Relaxed structures from a DFT study of the reaction InCl3(g) → InCl2* + Cl* (dissociative adsorption) at two bonded surface atoms (bare Si and bare Si) on otherwise H-covered Si(110)

They can include metastable forms and reference structures, such as a clean host or a free molecule. Learned potentials proposed many of the starting structures, and made any amorphous part.

A slab (Cl3H22InSi60), relaxed in r2SCAN+rVV10 with the first 24 atoms held:
86
Lattice="11.5311 0 0 0 10.8716 0 0 0 27.5" pbc="T T F"
H 0 0.499 6
H 3.844 0.499 6
H 7.687 0.499 6
H 1.922 3.578 6
H 5.766 3.578 6
H 9.609 3.578 6
H 0 5.934 6
H 3.844 5.934 6
H 7.687 5.934 6
H 1.922 9.014 6
H 5.766 9.014 6
H 9.609 9.014 6
Si 0 1.359 7.217
Si 3.844 1.359 7.217
Si 7.687 1.359 7.217
Si 1.922 2.718 7.217
Si 5.766 2.718 7.217
Si 9.609 2.718 7.217
Si 0 6.795 7.217
Si 3.844 6.795 7.217
Si 7.687 6.795 7.217
Si 1.922 8.154 7.217
Si 5.766 8.154 7.217
Si 9.609 8.154 7.217
Si 0.001 0 9.129
Si 3.845 0.001 9.134
Si 7.686 0 9.129
Si 1.922 4.075 9.129
Si 5.765 4.076 9.132
Si 9.609 4.076 9.128
Si 0 5.433 9.128
Si 3.843 5.434 9.129
Si 7.687 5.434 9.129
Si 1.921 9.515 9.13
Si 5.766 9.514 9.131
Si 9.61 9.517 9.129
Si 7.689 1.356 11.05
Si 1.92 2.715 11.048
Si 9.61 2.712 11.043
Si 3.842 6.802 11.04
Si 7.692 6.802 11.041
Si 11.529 6.793 11.043
Si 1.917 8.155 11.047
Si 9.614 8.157 11.045
Si -0.001 1.353 11.052
Si 3.843 1.358 11.061
Si 5.766 2.716 11.055
Si 5.766 8.156 11.051
Si 5.768 4.124 12.947
Si 11.528 0.001 12.978
Si 1.919 4.088 12.954
Si 9.613 4.062 12.963
Si 7.709 5.443 12.957
Si 11.523 5.436 12.961
Si 3.833 5.458 12.964
Si 1.907 9.498 12.978
Si 5.775 9.504 12.98
Si 9.613 9.499 12.978
Si 3.838 10.842 12.974
Si 7.696 10.863 12.965
Si 3.838 1.415 14.826
Si 5.778 2.713 14.814
Si 0.001 1.369 14.891
Si 7.693 1.358 14.872
Si 1.908 2.737 14.873
Si 9.609 2.714 14.889
Si 3.838 6.813 14.881
Si 7.688 6.788 14.875
Si 11.528 6.781 14.885
Si 1.905 8.137 14.893
Si 5.774 8.133 14.89
Si 9.612 8.13 14.896
H 0.015 0.498 16.104
H 7.642 0.504 16.094
H 1.961 3.596 16.093
H 9.604 3.605 16.085
H 0.004 5.895 16.087
H 3.836 5.917 16.076
H 7.67 5.887 16.078
H 1.881 9.009 16.102
H 5.813 8.992 16.107
H 9.606 9.008 16.103
Cl 3.929 0.394 16.655
In 5.734 3.624 17.205
Cl 7.617 3.176 18.536
Cl 4.032 4.511 18.534
